Relaxed crystal structures

BeSn2N2 (P63/mmc), relaxed in r2SCAN+rVV10:
{"group": "P6_3/mmc", "cell": {"a": 3.361, "c": 18.426}, "sites": [["Be", "2b", 0, 0, 0.25], ["Sn", "4f", "1/3", "2/3", 0.1072], ["N", "4e", 0, 0, 0.167]]}

BeSn2N2 (P-4m2), relaxed in r2SCAN+rVV10:
{"group": "P-4m2", "cell": {"a": 2.96, "c": 8.267}, "sites": [["Be", "1a", 0, 0, 0], ["N", "2g", 0, 0.5, 0.1302], ["Sn", "2g", 0, 0.5, 0.7269]]}

BeSn2N2 (P21), relaxed in r2SCAN+rVV10:
{"group": "P2_1", "cell": {"a": 4.359, "b": 4.49, "c": 16.573, "beta": 86.43}, "sites": [["N", "2a", 0.1966, 0.25, 0.0006], ["Be", "2a", -0.0182, 0.5028, 0.0679], ["Sn", "2a", 0.4859, -0.0021, 0.0674], ["N", "2a", 0.2094, 0.716, 0.1353], ["N", "2a", 0.7184, 0.2961, 0.1364], ["Be", "2a", 0.4101, 0.4645, 0.1837], ["Sn", "2a", -0.0591, 0.0031, 0.2181], ["N", "2a", 0.2548, 0.2967, 0.2635], ["Sn", "2a", 0.0128, 0.5735, 0.3434], ["Sn", "2a", 0.4863, 0.5872, 0.4497]]}

BeSn2N2 (P21), relaxed in r2SCAN+rVV10:
{"group": "P2_1", "cell": {"a": 4.6, "b": 4.569, "c": 14.161, "beta": 91.64}, "sites": [["Be", "2a", 0.2347, 0, 0.3727], ["Be", "2a", 0.2513, 0.4973, 0.4997], ["Sn", "2a", 0.1366, 0.8109, 0.9534], ["Sn", "2a", 0.2394, 0.5123, 0.2019], ["Sn", "2a", 0.2574, 0.9969, 0.6115], ["Sn", "2a", 0.3253, 0.4548, 0.7954], ["N", "2a", 0.0033, 0.2713, 0.7073], ["N", "2a", 0.0317, 0.2126, 0.4423], ["N", "2a", 0.4586, 0.7841, 0.44], ["N", "2a", 0.4625, 0.2345, 0.2949]]}

BeSn2N2 (P21), relaxed in r2SCAN+rVV10:
{"group": "P2_1", "cell": {"a": 4.588, "b": 4.547, "c": 14.324, "beta": 91.81}, "sites": [["Be", "2a", 0.228, 0, 0.3507], ["Sn", "2a", 0.2517, 0.4952, 0.5], ["Sn", "2a", 0.135, 0.7977, 0.9541], ["Sn", "2a", 0.2392, 0.5083, 0.1995], ["Be", "2a", 0.2615, -0.0119, 0.6489], ["Sn", "2a", 0.3268, 0.4505, 0.7968], ["N", "2a", 0.0168, 0.2493, 0.7098], ["N", "2a", -0.0096, 0.2463, 0.4121], ["N", "2a", 0.492, 0.7444, 0.4111], ["N", "2a", 0.4792, 0.2449, 0.2924]]}

BeSn2N2 (Pmc21), relaxed in r2SCAN+rVV10:
{"group": "Pmc2_1", "cell": {"a": 3.11, "b": 9.633, "c": 5.055}, "sites": [["Be", "2a", 0, 0.0904, 0], ["Sn", "2b", 0.5, 0.182, 0.4952], ["Sn", "2b", 0.5, 0.384, 0.0665], ["N", "2a", 0, 0.0679, 0.3427], ["N", "2b", 0.5, 0.1785, 0.9046]]}

BeSn2N2 (P21), relaxed in r2SCAN+rVV10:
{"group": "P2_1", "cell": {"a": 3.219, "b": 5.118, "c": 68.729, "beta": 89.6}, "sites": [["Be", "2a", -0.0077, 0.0049, 0.0516], ["Be", "2a", -0.0038, 0.5049, 0.0264], ["N", "2a", -0.0072, 0.3482, 0.0489], ["N", "2a", -0.0042, 0.8482, 0.0291], ["N", "2a", 0.4908, 0.9094, 0.0633], ["N", "2a", 0.4978, 0.4094, 0.0147], ["Sn", "2a", 0.4907, 0.5031, 0.0631], ["Sn", "2a", 0.4979, 1.0031, 0.0149], ["Be", "2a", -0.0191, 0.0049, 0.1296], ["Be", "2a", -0.0153, 0.5049, 0.1043], ["N", "2a", -0.0187, 0.3482, 0.1269], ["N", "2a", -0.0157, 0.8482, 0.107], ["N", "2a", 0.4792, 0.9094, 0.1412], ["N", "2a", 0.4863, 0.4094, 0.0927], ["Sn", "2a", 0.4792, 0.5031, 0.1411], ["Sn", "2a", 0.4864, 1.0031, 0.0928], ["Be", "2a", -0.0306, 0.0048, 0.2075], ["Be", "2a", -0.0268, 0.5051, 0.1823], ["N", "2a", -0.0299, 0.3484, 0.2049], ["N", "2a", -0.0274, 0.8483, 0.185], ["N", "2a", 0.4669, 0.9094, 0.2191], ["N", "2a", 0.4749, 0.4094, 0.1706], ["Sn", "2a", 0.468, 0.5031, 0.2191], ["Sn", "2a", 0.4747, 1.0031, 0.1708], ["Be", "2a", -0.042, 0, 0.2851], ["Be", "2a", -0.0363, 0.5064, 0.2604], ["N", "2a", -0.0353, 0.3453, 0.283], ["N", "2a", -0.0412, 0.8476, 0.2626], ["N", "2a", 0.4473, 0.9043, 0.2963], ["N", "2a", 0.4645, 0.4091, 0.2487], ["Sn", "2a", 0.4645, 0.4928, 0.2983], ["Sn", "2a", 0.4612, 1.0033, 0.2486], ["Sn", "2a", 0.3869, -0.006, 0.3264], ["Sn", "2a", -0.3938, 0.4914, 0.3452], ["Sn", "2a", 0.759, -0.0026, 0.3797], ["Sn", "2a", 0.2755, 0.4947, 0.3935], ["Sn", "2a", 0.7682, -0.0138, 0.4255], ["Sn", "2a", 0.2605, 0.4861, 0.4377], ["Sn", "2a", 0.761, -0.0137, 0.472], ["Sn", "2a", 0.2619, 0.4859, 0.4828]]}

BeSn2N2 (P1), relaxed in r2SCAN+rVV10:
{"group": "P1", "cell": {"a": 4.462, "b": 4.471, "c": 61.7, "alpha": 90.49, "beta": 90.91, "gamma": 90.03}, "sites": [["Sn", "1a", 0.03, 0.97, 0], ["Sn", "1a", 0.4689, 0.5224, 0.0038], ["N", "1a", 0.2603, 0.2209, 0.0224], ["N", "1a", 0.7824, 0.7375, 0.022], ["Be", "1a", 0.0169, 0.481, 0.038], ["Be", "1a", 0.5227, -0.0082, 0.0382], ["N", "1a", 0.2983, 0.7071, 0.0507], ["N", "1a", 0.7522, 0.2626, 0.051], ["Be", "1a", 0.5289, 0.4864, 0.0681], ["Sn", "1a", 0.0292, -0.0141, 0.0678], ["N", "1a", 0.7326, 0.7391, 0.0867], ["N", "1a", 0.3324, 0.2389, 0.0867], ["Be", "1a", 0.5364, -0.009, 0.1041], ["Sn", "1a", 0.036, 0.4906, 0.1041], ["N", "1a", 0.7911, 0.1909, 0.1225], ["N", "1a", 0.2892, 0.7951, 0.1225], ["Be", "1a", 0.0441, -0.0049, 0.1402], ["Sn", "1a", 0.544, 0.4951, 0.14], ["N", "1a", 0.246, 0.2486, 0.1584], ["N", "1a", 0.8503, 0.7459, 0.1584], ["Be", "1a", 0.052, 0.4994, 0.1761], ["Sn", "1a", 0.552, -0.0006, 0.1759], ["N", "1a", 0.3072, 0.6997, 0.1942], ["N", "1a", 0.8049, 0.3034, 0.1942], ["Be", "1a", 0.56, 0.5036, 0.2119], ["Sn", "1a", 0.06, 0.0036, 0.2118], ["N", "1a", 0.7619, 0.7569, 0.2301], ["N", "1a", 0.3661, 0.2547, 0.2301], ["Be", "1a", 0.5679, 0.0079, 0.2478], ["Sn", "1a", 0.0679, 0.5079, 0.2477], ["N", "1a", 0.8231, 0.2082, 0.266], ["N", "1a", 0.3209, 0.8119, 0.266], ["Be", "1a", 0.0759, 0.0122, 0.2837], ["Sn", "1a", 0.5759, 0.5122, 0.2836], ["N", "1a", 0.2778, 0.2654, 0.3019], ["N", "1a", 0.882, 0.7632, 0.3019], ["Be", "1a", 0.0838, 0.5164, 0.3196], ["Sn", "1a", 0.5838, 0.0164, 0.3195], ["N", "1a", 0.339, 0.7167, 0.3378], ["N", "1a", 0.8367, 0.3205, 0.3378], ["Be", "1a", 0.5918, 0.5207, 0.3555], ["Sn", "1a", 0.0917, 0.0207, 0.3554], ["N", "1a", 0.7937, 0.7739, 0.3737], ["N", "1a", 0.3979, 0.2717, 0.3737], ["Be", "1a", 0.5997, 0.0249, 0.3914], ["Sn", "1a", 0.0997, 0.5249, 0.3913], ["N", "1a", 0.8548, 0.2252, 0.4096], ["N", "1a", 0.3527, 0.8289, 0.4096], ["Be", "1a", 0.1076, 0.0292, 0.4273], ["Sn", "1a", 0.6076, 0.5291, 0.4272], ["N", "1a", 0.3094, 0.2823, 0.4455], ["N", "1a", 0.9139, 0.7803, 0.4454], ["Be", "1a", 0.1154, 0.5336, 0.4632], ["Sn", "1a", 0.6156, 0.0333, 0.463], ["N", "1a", 0.371, 0.7334, 0.4813], ["N", "1a", 0.8676, 0.3381, 0.4813], ["Be", "1a", 0.6232, 0.5377, 0.4991], ["Sn", "1a", 0.124, 0.0387, 0.4988], ["N", "1a", 0.8275, 0.7935, 0.5172], ["N", "1a", 0.4267, 0.2869, 0.5174], ["Be", "1a", 0.6338, 0.0404, 0.5349], ["Sn", "1a", 0.1294, 0.5438, 0.535], ["N", "1a", 0.866, 0.2603, 0.5528], ["N", "1a", 0.41, 0.8208, 0.553], ["Sn", "1a", 0.165, 0.071, 0.577], ["Sn", "1a", 0.6194, 0.5229, 0.576], ["Sn", "1a", 0.9857, 0.6896, 0.6147], ["Sn", "1a", 0.6646, 0.1776, 0.6354], ["Sn", "1a", 0.1714, 0.1571, 0.6643], ["Sn", "1a", 0.2341, 0.6596, 0.6917], ["Sn", "1a", 0.7396, 0.6731, 0.7191], ["Sn", "1a", 0.7324, 0.176, 0.7465], ["Sn", "1a", 0.2384, 0.178, 0.7738], ["Sn", "1a", 0.249, 0.6811, 0.8011], ["Sn", "1a", 0.7549, 0.6837, 0.8285], ["Sn", "1a", 0.7513, 0.187, 0.8558], ["Sn", "1a", 0.257, 0.193, 0.8832], ["Sn", "1a", 0.2897, 0.6969, 0.9106], ["Sn", "1a", 0.7956, 0.6792, 0.9385], ["Sn", "1a", 0.6504, 0.1859, 0.9647]]}

BeSn2N2 (Pm), relaxed in r2SCAN+rVV10:
{"group": "Pm", "cell": {"a": 5.402, "b": 3.214, "c": 65.25, "beta": 90.05}, "sites": [["Be", "1a", 0, 0, 0], ["Be", "1a", 0.0004, 0, 0.0776], ["Be", "1a", 0.0012, 0, 0.1553], ["Be", "1a", 0.002, 0, 0.233], ["Be", "1a", 0.0027, 0, 0.3107], ["Be", "1a", 0.0034, 0, 0.3883], ["Be", "1a", 0.3108, 0, 0.8881], ["Be", "1a", 0.3215, 0, 0.9611], ["Be", "1a", 0.3233, 0, 0.0388], ["Be", "1a", 0.3239, 0, 0.1165], ["Be", "1a", 0.3247, 0, 0.1942], ["Be", "1a", 0.3255, 0, 0.2719], ["Be", "1a", 0.3262, 0, 0.3496], ["Be", "1a", 0.327, 0, 0.4272], ["Be", "1a", 0.9919, 0, 0.9217], ["Be", "1a", 0.9987, 0, 0.4668], ["Sn", "1a", 0.3274, 0, 0.5594], ["Sn", "1a", 0.3293, 0, 0.6063], ["Sn", "1a", 0.3303, 0, 0.5118], ["Sn", "1a", 0.3298, 0, 0.6524], ["Sn", "1a", 0.3302, 0, 0.6986], ["Sn", "1a", 0.331, 0, 0.7459], ["Sn", "1a", 0.3315, 0, 0.7934], ["Sn", "1a", 0.3319, 0, 0.8389], ["Sn", "1b", 0.471, 0.5, 0.0002], ["Sn", "1b", 0.4717, 0.5, 0.078], ["Sn", "1b", 0.4726, 0.5, 0.1557], ["Sn", "1b", 0.4733, 0.5, 0.2333], ["Sn", "1b", 0.4735, 0.5, 0.9231], ["Sn", "1b", 0.4741, 0.5, 0.311], ["Sn", "1b", 0.4748, 0.5, 0.3888], ["Sn", "1b", 0.4842, 0.5, 0.466], ["Sn", "1b", 0.827, 0.5, 0.5571], ["Sn", "1b", 0.8296, 0.5, 0.6038], ["Sn", "1b", 0.8297, 0.5, 0.6506], ["Sn", "1b", 0.83, 0.5, 0.6962], ["Sn", "1b", 0.831, 0.5, 0.7428], ["Sn", "1b", 0.8316, 0.5, 0.7883], ["Sn", "1b", 0.8318, 0.5, 0.8363], ["Sn", "1b", 0.8335, 0.5, 0.8804], ["Sn", "1b", 0.8389, 0.5, 0.508], ["Sn", "1b", 0.8517, 0.5, 0.0391], ["Sn", "1b", 0.8526, 0.5, 0.1168], ["Sn", "1b", 0.8534, 0.5, 0.1945], ["Sn", "1b", 0.8527, 0.5, 0.9615], ["Sn", "1b", 0.8541, 0.5, 0.2722], ["Sn", "1b", 0.8547, 0.5, 0.3499], ["Sn", "1b", 0.8584, 0.5, 0.4275], ["N", "1a", 0.0119, 0, 0.8948], ["N", "1a", 0.0357, 0, 0.0509], ["N", "1a", 0.0365, 0, 0.1286], ["N", "1a", 0.0359, 0, 0.9733], ["N", "1a", 0.0372, 0, 0.2063], ["N", "1a", 0.038, 0, 0.284], ["N", "1a", 0.0387, 0, 0.3616], ["N", "1a", 0.0394, 0, 0.4397], ["N", "1a", 0.2831, 0, 0.9342], ["N", "1a", 0.2878, 0, 0.0121], ["N", "1a", 0.2881, 0, 0.0898], ["N", "1a", 0.2889, 0, 0.1675], ["N", "1a", 0.2897, 0, 0.2451], ["N", "1a", 0.2904, 0, 0.4005], ["N", "1a", 0.2905, 0, 0.3228], ["N", "1a", 0.2945, 0, 0.4776], ["N", "1b", 0.4551, 0.5, 0.8911], ["N", "1b", 0.4744, 0.5, 0.0462], ["N", "1b", 0.4742, 0.5, 0.9684], ["N", "1b", 0.4752, 0.5, 0.1238], ["N", "1b", 0.476, 0.5, 0.2015], ["N", "1b", 0.4768, 0.5, 0.2792], ["N", "1b", 0.4774, 0.5, 0.3569], ["N", "1b", 0.4796, 0.5, 0.4343], ["N", "1b", 0.8485, 0.5, 0.0073], ["N", "1b", 0.8485, 0.5, 0.9298], ["N", "1b", 0.8492, 0.5, 0.085], ["N", "1b", 0.85, 0.5, 0.1627], ["N", "1b", 0.8508, 0.5, 0.2404], ["N", "1b", 0.8515, 0.5, 0.318], ["N", "1b", 0.8526, 0.5, 0.3957], ["N", "1b", 0.8538, 0.5, 0.4743]]}

BeSn2N2 (P212121), relaxed in r2SCAN+rVV10:
{"group": "P2_12_12_1", "cell": {"a": 4.974, "b": 6.046, "c": 30.723}, "sites": [["Be", "4a", 0.1681, 0.1336, 0.0062], ["Be", "4a", 0.1685, 0.9863, 0.9067], ["Be", "4a", 0.1707, 0.2783, 0.1057], ["Sn", "4a", 0.0126, 0.1926, 0.7103], ["Sn", "4a", 0.098, 0.983, 0.2717], ["Sn", "4a", 0.1873, 0.4743, 0.935], ["Sn", "4a", 0.1868, 0.6212, 0.0332], ["Sn", "4a", 0.1927, 0.7562, 0.1314], ["Sn", "4a", 0.2072, 0.3229, 0.8366], ["N", "4a", -0.0015, 0.7182, 0.6049], ["N", "4a", 0, 1.0093, 0.407], ["N", "4a", -0.0001, 0.8645, 0.5055], ["N", "4a", 0.0091, 0.5517, 0.3847], ["N", "4a", 0.0131, 0.2647, 0.5801], ["N", "4a", 0.0149, 0.4112, 0.4823]]}

BeSnN2 (P21), relaxed in r2SCAN+rVV10:
{"group": "P2_1", "cell": {"a": 6.056, "b": 4.945, "c": 3.151, "beta": 71.66}, "sites": [["Be", "2a", 0.8736, 0.168, 0.0609], ["Sn", "2a", 0.3191, 0.1877, 0.3581], ["N", "2a", 0.88, 0.4993, 0.0122], ["N", "2a", 0.3661, 0.4845, 0.8278]]}

BeSnN2 (Pmc21), relaxed in r2SCAN+rVV10:
{"group": "Pmc2_1", "cell": {"a": 3.209, "b": 5.376, "c": 5.079}, "sites": [["Be", "2a", 0, 0.1619, 0], ["N", "2a", 0, 0.1261, 0.3432], ["N", "2b", 0.5, 0.3124, 0.9054], ["Sn", "2b", 0.5, 0.3093, 0.4969]]}

BeSn2N2 (P212121), relaxed in r2SCAN:
{"group": "P2_12_12_1", "cell": {"a": 4.986, "b": 6.058, "c": 30.942}, "sites": [["Be", "4a", 0.1706, 0.1339, 0.0061], ["Be", "4a", 0.1708, 0.9863, 0.9071], ["Be", "4a", 0.173, 0.2789, 0.1051], ["Sn", "4a", 0.0144, 0.1906, 0.7097], ["Sn", "4a", 0.1019, 0.9841, 0.272], ["Sn", "4a", 0.1895, 0.4743, 0.9352], ["Sn", "4a", 0.189, 0.6216, 0.033], ["Sn", "4a", 0.1948, 0.757, 0.1307], ["Sn", "4a", 0.2092, 0.3224, 0.8373], ["N", "4a", -0.0037, 0.7179, 0.6044], ["N", "4a", -0.0023, 0.0099, 0.4075], ["N", "4a", -0.0027, 0.8647, 0.5055], ["N", "4a", 0.0072, 0.5527, 0.3853], ["N", "4a", 0.0109, 0.2647, 0.5798], ["N", "4a", 0.0126, 0.4116, 0.4824]]}

BeSn2N2 (Pm), relaxed in r2SCAN:
{"group": "Pm", "cell": {"a": 5.419, "b": 3.223, "c": 65.503, "beta": 90.05}, "sites": [["Be", "1a", 0, 0, 0], ["Be", "1a", 0.0004, 0, 0.0775], ["Be", "1a", 0.0012, 0, 0.155], ["Be", "1a", 0.002, 0, 0.2325], ["Be", "1a", 0.0029, 0, 0.31], ["Be", "1a", 0.0036, 0, 0.3874], ["Be", "1a", 0.3086, 0, 0.8887], ["Be", "1a", 0.3202, 0, 0.9612], ["Be", "1a", 0.322, 0, 0.0387], ["Be", "1a", 0.3226, 0, 0.1162], ["Be", "1a", 0.3234, 0, 0.1937], ["Be", "1a", 0.3243, 0, 0.2712], ["Be", "1a", 0.325, 0, 0.3487], ["Be", "1a", 0.326, 0, 0.4262], ["Be", "1a", 0.9914, 0, 0.9219], ["Be", "1a", 0.9989, 0, 0.4657], ["Sn", "1a", 0.3283, 0, 0.5585], ["Sn", "1a", 0.3296, 0, 0.6053], ["Sn", "1a", 0.3294, 0, 0.5106], ["Sn", "1a", 0.3303, 0, 0.6513], ["Sn", "1a", 0.33, 0, 0.6977], ["Sn", "1a", 0.3303, 0, 0.7449], ["Sn", "1a", 0.3296, 0, 0.7924], ["Sn", "1a", 0.3308, 0, 0.8378], ["Sn", "1b", 0.4709, 0.5, 0.0003], ["Sn", "1b", 0.4716, 0.5, 0.0778], ["Sn", "1b", 0.4724, 0.5, 0.1553], ["Sn", "1b", 0.4732, 0.5, 0.2328], ["Sn", "1b", 0.4736, 0.5, 0.9234], ["Sn", "1b", 0.4741, 0.5, 0.3103], ["Sn", "1b", 0.4749, 0.5, 0.3879], ["Sn", "1b", 0.4842, 0.5, 0.4649], ["Sn", "1b", 0.8279, 0.5, 0.5563], ["Sn", "1b", 0.8298, 0.5, 0.6028], ["Sn", "1b", 0.8302, 0.5, 0.6495], ["Sn", "1b", 0.8302, 0.5, 0.6953], ["Sn", "1b", 0.8302, 0.5, 0.7419], ["Sn", "1b", 0.8302, 0.5, 0.7876], ["Sn", "1b", 0.8305, 0.5, 0.8363], ["Sn", "1b", 0.8319, 0.5, 0.8806], ["Sn", "1b", 0.8387, 0.5, 0.5068], ["Sn", "1b", 0.8505, 0.5, 0.0391], ["Sn", "1b", 0.8514, 0.5, 0.1166], ["Sn", "1b", 0.8522, 0.5, 0.1941], ["Sn", "1b", 0.8516, 0.5, 0.9616], ["Sn", "1b", 0.8531, 0.5, 0.2716], ["Sn", "1b", 0.8537, 0.5, 0.3491], ["Sn", "1b", 0.8574, 0.5, 0.4265], ["N", "1a", 0.0099, 0, 0.895], ["N", "1a", 0.0344, 0, 0.0508], ["N", "1a", 0.0352, 0, 0.1283], ["N", "1a", 0.0347, 0, 0.9734], ["N", "1a", 0.036, 0, 0.2058], ["N", "1a", 0.0369, 0, 0.2833], ["N", "1a", 0.0376, 0, 0.3607], ["N", "1a", 0.0384, 0, 0.4385], ["N", "1a", 0.2831, 0, 0.9343], ["N", "1a", 0.2877, 0, 0.012], ["N", "1a", 0.288, 0, 0.0895], ["N", "1a", 0.2889, 0, 0.167], ["N", "1a", 0.2897, 0, 0.2445], ["N", "1a", 0.2906, 0, 0.3995], ["N", "1a", 0.2906, 0, 0.322], ["N", "1a", 0.2946, 0, 0.4764], ["N", "1b", 0.4535, 0.5, 0.8914], ["N", "1b", 0.4738, 0.5, 0.0461], ["N", "1b", 0.4736, 0.5, 0.9685], ["N", "1b", 0.4746, 0.5, 0.1236], ["N", "1b", 0.4754, 0.5, 0.2011], ["N", "1b", 0.4763, 0.5, 0.2786], ["N", "1b", 0.477, 0.5, 0.3561], ["N", "1b", 0.4791, 0.5, 0.4333], ["N", "1b", 0.8478, 0.5, 0.0073], ["N", "1b", 0.8478, 0.5, 0.93], ["N", "1b", 0.8485, 0.5, 0.0848], ["N", "1b", 0.8493, 0.5, 0.1623], ["N", "1b", 0.8502, 0.5, 0.2398], ["N", "1b", 0.851, 0.5, 0.3173], ["N", "1b", 0.8522, 0.5, 0.3948], ["N", "1b", 0.8533, 0.5, 0.4732]]}
